Relaxed structures: amorphous Ta71Ni24Al5

A learned potential made each cell by melting and quenching, and DFT then relaxed it at 0 K.

A cell of the glass, with its volume free (5 Al, 24 Ni and 71 Ta atoms), relaxed in r2SCAN:
100
Lattice="11.7834 0 0 0 11.7834 0 0 0 11.7834" pbc="T T T"
Ta 5.65 0.244 0.08
Ni 4.694 9.603 0.181
Ta 10.802 6.546 0.263
Ni 3.845 5.74 0.422
Ta 6.511 5.096 0.455
Ta 0.5 9.412 0.495
Ta 10.008 11.42 0.463
Ta 7.349 9.613 0.556
Ta 5.013 2.977 0.758
Ta 7.794 2.159 1.196
Ta 2.763 1.746 1.587
Ta 9.742 8.826 1.714
Ta 9.279 4.379 1.831
Ta 5.435 7.601 1.758
Ta 0.594 4.262 1.993
Ta 10.828 1.846 2.054
Ta 2.99 9.31 2.239
Ta 1.559 6.919 2.295
Ni 5.559 10.38 2.281
Ni 5.858 1.017 2.425
Ta 3.361 4.334 2.64
Ta 8.034 6.718 2.601
Ta 8.112 11.546 2.611
Ta 0.983 11.566 2.589
Ni 0.254 8.924 2.989
Ni 10.468 10.884 3.036
Ta 6.338 4.368 3.05
Ta 10.658 6.281 3.443
Ni 3.894 6.545 3.374
Ta 3.559 11.661 3.625
Ta 7.242 9.012 3.699
Ta 8.146 2.239 4.015
Ta 1.792 2.342 4.141
Ni 4.68 9.02 4.136
Ta 4.857 2.25 4.156
Ni 9.852 8.847 4.165
Ta 10.764 3.624 4.253
Ni 8.525 4.933 4.582
Ta 1.357 5.161 4.641
Ni 2.048 9.61 4.593
Ta 10.754 1.027 4.746
Ta 6.04 11.364 4.736
Ta 6.102 6.489 4.755
Ta 0.365 7.679 5.238
Al 11.433 10.254 5.206
Ni 6.574 3.694 5.536
Ta 3.341 7.483 5.568
Ta 8.615 10.735 5.578
Ta 3.891 4.344 5.672
Ta 8.872 7.458 5.844
Ta 1.61 0.158 5.957
Al 3.825 10.237 6.157
Ta 6.148 8.567 6.431
Ta 10.611 5.223 6.52
Al 9.376 2.782 6.56
Ta 0.647 2.997 6.614
Ta 7.154 1.154 6.691
Ta 4.034 1.323 6.74
Ta 7.597 5.421 7.042
Ta 10.765 0.239 7.304
Ta 1.938 6.077 7.321
Ta 1.405 9.337 7.262
Ni 5.805 10.848 7.336
Ni 11.459 7.155 7.506
Ta 4.889 6.012 7.767
Ta 10.315 9.196 7.839
Ta 5.736 3.269 7.932
Ta 2.916 3.651 8.357
Ta 3.751 8.39 8.476
Ta 8.239 10.857 8.509
Ni 8.817 3.976 8.652
Ta 7.575 8.029 8.734
Ta 1.485 1.09 8.817
Ni 8.551 1.54 8.758
Ta 3.562 11.125 8.867
Ta 10.868 2.562 8.991
Ni 6.07 0.695 9.085
Ta 0.34 4.945 9.243
Ta 9.651 6.344 9.206
Ni 6.978 5.374 9.577
Ta 0.597 7.688 9.702
Ta 0.726 10.405 9.749
Ni 10.372 0.032 9.768
Ni 2.91 6.042 9.787
Ta 5.961 9.946 9.871
Ta 3.988 1.792 10.162
Al 4.729 4.474 10.211
Ta 6.988 2.738 10.401
Ta 5.322 7.182 10.559
Ta 9.82 9.047 10.605
Ni 7.938 0.088 10.833
Ni 8.85 4.552 11.04
Ni 9.571 1.951 11.122
Ta 2.23 3.735 11.338
Ta 2.815 8.17 11.398
Ta 0.511 1.306 11.501
Al 11.051 3.797 11.518
Ta 8.066 7.041 11.514
Ni 1.378 6.016 11.694
Ta 2.671 11.226 11.701

A cell of the glass, with its volume free (5 Al, 24 Ni and 71 Ta atoms), relaxed in r2SCAN:
100
Lattice="11.7861 0 0 0 11.7861 0 0 0 11.7861" pbc="T T T"
Ta 3.444 1.515 0.095
Ni 6.661 5.451 0.452
Ta 6.586 0.401 0.648
Ta 9.3 4.717 0.627
Ta 3.447 5.063 0.619
Ta 8.916 9.636 0.631
Ta 1.757 7.688 0.654
Ni 8.546 2.247 0.813
Ta 4.857 7.534 0.963
Ta 4.264 10.366 1.116
Ta 10.528 7.225 1.192
Ta 0.351 1.585 1.277
Ta 5.833 3.146 1.258
Ta 11.694 9.966 1.699
Ta 0.488 4.693 1.811
Ta 7.736 7.223 1.786
Ta 9.358 0.136 2.07
Ta 3.177 2.974 2.319
Ni 4.902 0.894 2.414
Ta 2.383 0.141 2.56
Ta 6.836 10.177 2.563
Ni 7.397 1.563 2.863
Ta 5.403 5.486 2.894
Ta 2.733 6.272 2.927
Ta 7.744 4.165 3.149
Ta 2.345 9.194 3.086
Al 0.281 7.33 3.324
Ta 10.028 2.629 3.44
Ta 9.949 5.731 3.352
Ta 5.059 8.214 3.633
Ta 9.53 9.021 3.598
Ni 5.478 2.972 3.846
Ta 11.475 11.582 3.788
Ta 1.089 2.346 3.888
Ni 4.284 10.814 4.047
Al 5.954 0.692 4.581
Ni 3.526 1.458 4.583
Ta 3.36 4.19 4.72
Ta 7.702 6.933 4.665
Ta 8.695 11.756 4.668
Ni 0.178 9.214 4.767
Ta 0.505 4.834 5.104
Ni 7.567 2.456 5.186
Ni 4.365 6.536 5.272
Ta 6.488 9.941 5.302
Ta 1.827 11.233 5.407
Ta 1.958 7.274 5.462
Ni 11.625 1.313 5.719
Ta 9.273 4.385 5.727
Ta 6.309 4.757 5.766
Ta 10.576 7.087 5.82
Al 3.857 9.342 5.918
Ni 9.517 1.83 6.299
Ta 5.146 2.578 6.521
Ta 8.553 8.992 6.57
Ta 10.775 10.603 6.608
Ta 2.127 2.435 6.683
Ta 4.141 0.196 6.922
Ta 5.952 7.488 6.864
Ni 11.376 3.359 6.974
Ta 7.789 0.121 7.141
Ni 0.851 8.767 7.131
Ta 3.407 4.955 7.281
Ni 0.955 0.361 7.562
Ta 8.129 6.106 7.636
Ta 0.796 5.961 7.81
Ta 7.901 3.04 7.943
Ta 3.443 7.621 7.936
Ta 5.796 9.92 8.221
Ta 2.686 10.252 8.348
Ni 5.936 1.125 8.417
Ni 5.833 4.685 8.359
Ta 10.401 1.092 8.487
Ta 10.53 7.864 8.46
Ta 10.116 4.804 8.803
Ni 7.589 8.23 8.919
Ta 3.89 2.978 9.161
Ta 0.942 3.47 9.177
Ta 9.16 10.106 9.21
Ni 0.062 10.609 9.172
Al 2.351 0.894 9.305
Ta 1.371 8.221 9.618
Ta 2.883 5.806 9.944
Ta 5.911 6.724 9.895
Ta 7.812 0.313 10.006
Ni 7.747 4.779 10.072
Ta 4.695 11.586 10.188
Ta 6.439 2.516 10.446
Al 9.237 2.663 10.373
Ni 0.518 1.344 10.544
Ta 3.899 8.746 10.489
Ni 5.087 4.515 10.683
Ta 8.828 7.103 10.728
Ta 11.769 5.916 10.761
Ta 11.169 8.944 11.026
Ta 6.51 9.459 11.188
Ta 10.473 11.769 11.269
Ni 11.2 3.39 11.424
Ta 1.794 10.794 11.4
Ni 1.818 3.465 11.496

A cell of the glass, with its volume free (5 Al, 24 Ni and 71 Ta atoms), relaxed in r2SCAN:
100
Lattice="11.7914 0 0 0 11.7914 0 0 0 11.7914" pbc="T T T"
Ta 7.983 11.76 0.042
Ta 1.784 9.352 0.105
Ta 2.233 4.225 0.232
Ta 3.602 6.895 0.19
Ni 8.773 9.08 0.245
Ta 10.573 11.406 0.587
Ta 9.497 2.332 1.016
Ta 10.01 6.982 1.031
Al 6.532 2.19 1.191
Ta 11.38 4.491 1.245
Ta 7.742 4.737 1.157
Ni 3.801 10.744 1.338
Ta 3.573 1.863 1.391
Ta 6.129 9.281 1.409
Ta 1.287 11.574 1.639
Ta 5.644 6.495 1.923
Ta 0.958 7.257 1.903
Ni 6.047 11.669 1.859
Ni 11.276 9.439 2.075
Ta 0.937 2.378 2.468
Ni 7.972 7.33 2.535
Ta 3.449 8.307 2.537
Ta 2.715 5.129 2.638
Ta 8.912 9.616 2.664
Ta 8.472 0.512 2.828
Ta 5.235 3.972 2.847
Ni 11.04 0.278 3.218
Ni 11.719 5.389 3.448
Ni 4.771 10.386 3.543
Ta 7.734 3.016 3.563
Ta 9.279 5.51 3.615
Ta 5.355 1.289 3.777
Ni 6.098 8.248 3.858
Ta 1.16 9.556 3.884
Ta 2.808 0.058 4.021
Ta 10.482 3.051 4.02
Ni 6.875 5.582 4.136
Ta 10.898 7.735 4.17
Ta 2.987 2.878 4.317
Al 4.579 6.507 4.493
Ta 6.991 10.571 4.483
Ta 1.838 6.428 4.777
Ni 0.875 3.928 4.916
Ta 10.365 10.321 5.019
Ta 8.287 7.83 5.337
Ta 3.427 8.979 5.251
Al 9.404 1.048 5.438
Ta 0.588 1.226 5.372
Ni 5.891 3.513 5.418
Ni 3.897 4.641 5.757
Ta 8.538 4.105 6.03
Ta 6.78 1.378 6.225
Ta 11.095 5.698 6.327
Ta 4.87 11.19 6.342
Al 0.987 8.322 6.408
Ta 5.773 8.576 6.564
Ta 3.525 1.687 6.685
Ta 6.354 5.911 6.698
Ta 1.657 10.969 6.776
Ta 8.168 10.521 6.919
Ta 10.909 2.887 7.057
Ta 3.401 6.662 7.116
Ta 1.904 4.032 7.201
Ta 10.215 8.502 7.264
Ni 8.953 6.182 7.468
Ta 10.697 11.594 7.625
Ni 8.773 1.678 7.727
Ni 7.03 3.304 7.84
Ta 3.3 9.181 8.086
Ta 4.829 4.141 8.235
Ni 0.919 6.534 8.157
Ta 1.016 1.545 8.379
Ni 5.418 1.463 8.6
Ni 9.339 3.921 8.644
Ta 7.636 8.142 8.582
Ni 5.623 10.097 8.712
Ta 3.428 11.692 8.98
Ta 7.417 0.046 9.122
Ta 0.412 8.899 9.093
Ta 5.192 7.036 9.326
Ta 7.355 5.301 9.447
Ta 0.232 4.112 9.561
Ta 2.872 5.377 9.653
Ta 9.997 6.949 9.677
Ta 9.563 10.07 9.83
Ni 2.593 7.848 9.91
Ta 10.012 1.4 10.021
Ta 3.18 2.537 9.953
Ta 0.556 11.331 10.14
Ta 7.265 2.606 10.334
Ni 6.858 9.628 10.687
Al 4.423 9.483 10.845
Ta 9.7 4.51 11.029
Ta 0.634 6.506 11.038
Ta 5.313 0.372 11.197
Ni 2.776 0.105 11.342
Ta 5.212 4.477 11.393
Ta 7.248 7.147 11.438
Ta 0.648 1.948 11.542
Ni 11.142 8.866 11.486

A cell of the glass, with its volume free (5 Al, 24 Ni and 71 Ta atoms), relaxed in r2SCAN:
100
Lattice="11.7784 0 0 0 11.7784 0 0 0 11.7784" pbc="T T T"
Ta 5.028 0.035 0.064
Ta 11.513 3.892 0.094
Ni 1.612 2.203 0.25
Ta 0.999 6.507 0.27
Ni 10.403 10.358 0.258
Ta 4.345 5.629 0.423
Ta 4.548 2.821 0.488
Ta 7.185 6.607 0.734
Ta 3.267 8.082 0.774
Ta 5.762 9.077 0.795
Ta 7.776 10.67 1.126
Ta 7.209 1.778 1.19
Ta 9.88 1.232 1.275
Ta 9.487 7.959 1.332
Ni 3.247 10.435 1.35
Ta 9.089 4.231 1.457
Ta 0.653 11.663 1.693
Ta 2.048 4.242 1.769
Ta 0.404 8.733 1.975
Ni 6.426 4.361 2.08
Ta 2.912 1.332 2.342
Ta 11.204 5.874 2.509
Ta 5.313 6.547 2.819
Ta 9.927 10.674 2.82
Ta 5.254 11.313 2.81
Ta 11.697 2.816 2.853
Ni 4.128 4.329 2.935
Ta 2.356 6.755 3.042
Ni 4.577 8.801 3.172
Ta 7.296 9.035 3.313
Ta 5.401 2.303 3.558
Al 7.931 3.239 3.613
Ta 8.189 6.231 3.625
Ta 2.495 10.022 3.63
Ta 7.568 0.35 3.82
Ta 10.242 8.258 3.938
Ni 9.737 1.678 3.959
Ni 0.795 4.989 4.241
Ni 9.989 4.178 4.433
Ni 0.02 10.151 4.439
Ta 0.836 0.661 4.488
Ta 2.255 3.019 4.54
Ni 6.145 4.66 4.687
Al 3.609 0.535 4.932
Ta 1.071 7.767 5.244
Ta 3.672 5.401 5.295
Al 6.013 7.31 5.26
Ni 3.581 7.94 5.382
Ta 5.133 9.983 5.448
Ta 9.606 11.524 5.624
Ni 5.845 0.826 5.74
Ni 4.437 2.908 5.764
Ta 10.447 6.246 5.753
Ta 8.409 8.518 5.806
Ta 11.049 2.402 6.077
Ta 7.691 2.558 6.246
Ta 2.139 10.401 6.303
Ni 7.305 10.812 6.287
Ni 10.811 9.106 6.367
Ta 7.777 5.671 6.507
Ta 0.796 4.756 6.627
Ta 2.186 1.568 7.012
Ni 5.705 4.385 7.081
Ni 2.244 6.733 7.247
Ta 11.605 11.584 7.274
Ta 4.822 6.533 7.676
Ni 5.09 2.25 7.901
Ta 2.98 4.199 7.95
Ta 9.794 4.322 7.946
Ta 6.759 8.432 7.868
Ta 4.59 11.622 7.927
Ni 7.173 0.621 7.969
Ta 3.733 9.013 8.045
Ta 0.632 8.619 8.124
Ta 8.942 10.226 8.245
Ta 9.556 1.391 8.308
Ta 9.572 7.306 8.288
Ni 7.373 3.331 8.578
Ta 0.354 2.744 8.856
Ta 1.922 11.232 9.007
Ta 0.249 5.763 9.169
Ta 7.367 5.85 9.298
Ni 10.994 10.516 9.612
Ta 4.967 4.367 9.69
Ta 3.299 1.818 9.788
Ta 2.696 7.003 9.825
Al 6.328 10.441 9.812
Ta 6.348 1.705 10.117
Ta 5.387 7.736 10.199
Ta 8.174 8.559 10.545
Ni 3.829 9.895 10.525
Ta 9.219 2.843 10.634
Ta 11.037 8.215 10.594
Ta 8.668 0.047 10.67
Ta 2.299 4.283 10.703
Ta 11.575 0.832 10.815
Ta 9.665 5.846 10.986
Ta 1.32 9.754 11.283
Ni 2.511 0.143 11.513
Al 6.935 4.084 11.498

A cell of the glass, with its volume free (5 Al, 24 Ni and 71 Ta atoms), relaxed in r2SCAN:
100
Lattice="11.7893 0 0 0 11.7893 0 0 0 11.7893" pbc="T T T"
Ni 2.26 8.916 0.029
Ta 7.001 7.097 0.294
Ni 2.272 1.595 0.399
Ta 4.709 2.522 0.452
Al 0.474 3.223 0.698
Ta 11.265 0.579 0.771
Ta 9.511 2.916 0.793
Ta 11.367 9.433 0.833
Ta 0.956 6.279 0.883
Ta 7.051 4.211 0.953
Ni 4.707 11.745 1.233
Ta 3.776 7.032 1.305
Ni 4.826 4.946 1.528
Ta 2.019 11.164 1.467
Ta 9.508 5.629 1.551
Ta 6.861 10.342 1.648
Ni 9.293 11.004 1.647
Ta 7.171 1.442 1.854
Ta 2.743 3.761 2.198
Ni 5.739 8.211 2.295
Ta 8.737 8.435 2.304
Ta 1.749 8.628 2.534
Al 4.283 10.074 2.787
Ta 11.195 7.277 3.041
Ta 3.75 1.177 3.071
Ta 6.853 6.148 3.081
Ta 1.001 1.45 3.159
Ta 11.362 10.392 3.218
Ta 8.455 3.699 3.27
Ta 11.49 4.122 3.32
Ta 5.585 3.194 3.418
Ta 10.07 1.322 3.54
Ta 1.852 6.118 3.659
Ni 6.009 11.773 3.805
Al 4.373 5.429 4.123
Ta 8.496 10.962 4.058
Ni 2.167 10.539 4.188
Ta 3.838 8.089 4.426
Ta 9.301 6.181 4.577
Ta 6.736 8.908 4.607
Ni 9.779 8.838 4.692
Ta 2.526 3.568 4.955
Ta 7.384 1.809 5.088
Ta 0.857 8.337 5.315
Al 2.461 0.828 5.43
Ta 4.395 10.737 5.535
Ni 4.838 1.534 5.566
Ta 9.873 3.407 5.626
Ta 7.268 4.695 5.683
Ta 11.745 11.35 5.654
Ni 5.662 6.568 5.766
Ta 0.154 5.387 5.855
Ni 9.354 0.725 6.178
Ta 0.592 2.302 6.44
Ta 2.908 6.395 6.411
Ni 7.941 7.56 6.532
Ta 6.79 11.154 6.509
Ta 4.795 3.983 6.579
Ni 10.503 7.62 6.557
Ni 2.614 9.423 6.631
Ta 9.344 10.076 6.881
Ta 5.191 8.455 7.179
Ni 3.134 2.202 7.423
Ta 9.287 5.566 7.486
Ta 8.465 2.649 7.887
Ta 0.141 9.659 8.01
Ta 2.247 11.749 8.026
Ta 5.696 1.615 8.054
Ta 2.137 4.414 8.119
Ta 11.002 0.601 8.165
Ni 4.709 6.007 8.207
Ta 0.507 6.749 8.187
Ni 7.31 9.231 8.232
Ta 11.102 3.771 8.283
Ni 6.646 4.301 8.406
Al 7.086 6.733 8.803
Ta 9.569 8.041 8.886
Ta 5.105 10.631 8.853
Ta 8.051 0.066 8.952
Ta 2.772 9.11 9.11
Ni 4.41 3.578 9.184
Ta 1.316 2.197 9.694
Ni 3.877 1.4 9.815
Ni 5.283 7.923 9.763
Ta 2.875 6.619 10.066
Ta 10.12 1.974 10.245
Ta 10.065 10.48 10.324
Ta 8.635 4.901 10.356
Ta 0.38 8.184 10.389
Ta 0.897 11.178 10.448
Ta 7.104 2.588 10.492
Ta 11.64 5.068 10.53
Ta 5.459 5.243 10.611
Ta 7.482 9.495 10.711
Ni 3.279 11.23 10.881
Ta 6.013 0.171 11.004
Ta 2.661 4.288 11.214
Ta 9.755 7.381 11.467
Ni 8.479 0.442 11.594
Ta 4.758 9.363 11.629

A cell of the glass, with its volume free (5 Al, 24 Ni and 71 Ta atoms), relaxed in r2SCAN:
100
Lattice="11.7936 0 0 0 11.7936 0 0 0 11.7936" pbc="T T T"
Ta 5.892 1.72 0.092
Ta 2.491 9.472 0.131
Ta 3.428 0.477 0.192
Ta 7.234 8.672 0.287
Ta 11.318 6.911 0.437
Ta 9.787 10.278 0.425
Ta 3.823 3.523 0.52
Ta 8.122 3.084 0.586
Ta 10.755 3.866 1.004
Ta 5.068 6.453 0.975
Ta 0.593 11.454 1.032
Ta 1.433 4.965 1.095
Ta 8.252 5.883 1.254
Ta 9.848 1.083 1.377
Ta 4.696 9.328 1.573
Ni 2.464 7.382 1.827
Ni 5.423 11.743 1.969
Ta 1.719 2.125 2.12
Ta 7.662 10.817 2.146
Ta 9.318 8.341 2.346
Ta 0.347 8.974 2.377
Ni 3.033 11.427 2.423
Ni 7.114 1.759 2.539
Ta 6.123 4.488 2.701
Ta 10.648 6.07 2.926
Ta 6.66 7.731 2.912
Ta 4.522 1.84 3.11
Ta 3.216 4.554 3.121
Ta 9.092 3.624 3.205
Ni 11.166 1.647 3.445
Ni 2.611 9.304 3.52
Ta 10.385 10.731 3.509
Ni 0.986 11.58 3.616
Ta 0.38 3.965 3.715
Ta 4.058 7.238 3.731
Ta 1.254 6.964 4.127
Ta 5.23 9.974 4.143
Ni 6.333 0.336 4.441
Ta 8.707 0.784 4.364
Ta 8.304 6.121 4.684
Ta 7.971 9.57 4.709
Ta 2.207 2.102 4.862
Al 3 11.292 4.888
Ta 6.92 3.065 4.982
Ta 10.405 8.147 5.128
Ni 4.389 3.527 5.191
Ta 5.598 5.65 5.38
Ni 6.101 8.025 5.561
Ta 0.801 9.775 5.619
Ta 2.197 4.943 5.74
Ta 10.91 5.267 5.722
Ta 11.685 0.678 5.841
Ta 9.586 2.833 5.83
Ta 4.767 1.23 6.12
Ta 3.413 8.776 6.29
Ni 0.393 3.085 6.369
Ta 9.492 10.905 6.639
Ta 0.985 7.182 6.906
Ta 5.954 10.509 6.882
Ta 7.579 1.332 7.212
Ta 8.154 8.394 7.334
Ni 5.633 3.293 7.419
Ta 7.598 4.948 7.36
Ta 2.386 0.078 7.525
Ta 3.042 2.868 7.61
Ta 4.027 5.487 7.581
Ta 10.916 8.923 7.943
Ni 0.662 4.833 7.99
Ta 9.917 6.385 8.007
Ta 5.497 7.848 8.009
Ni 11.658 11.353 8.173
Ni 1.544 9.611 8.278
Ta 10.027 3.666 8.357
Ni 9.698 1.126 8.493
Ta 0.487 2.072 8.65
Ta 5.448 0.879 9.027
Ta 2.9 7.733 8.974
Ta 3.998 10.357 9.224
Ta 7.012 9.88 9.44
Ni 9.51 10.48 9.351
Ta 7.329 3.095 9.537
Ta 0.379 6.831 9.683
Ni 2.984 1.689 9.823
Ni 4.76 3.228 9.815
Ta 2.307 4.459 9.924
Ta 7.242 6.71 9.948
Ta 4.815 5.637 10.04
Ni 1.6 11.52 10.087
Ni 11.646 4.318 10.35
Ta 9.483 8.024 10.434
Al 10.937 0.328 10.498
Ni 9.93 2.52 10.639
Al 9.413 5.145 10.648
Ta 0.174 9.507 10.629
Ta 8.083 0.436 10.743
Al 4.916 8.347 10.729
Ta 1.028 2.199 11.364
Al 2.638 6.782 11.396
Ni 5.659 10.87 11.356
Ni 6.315 4.488 11.642
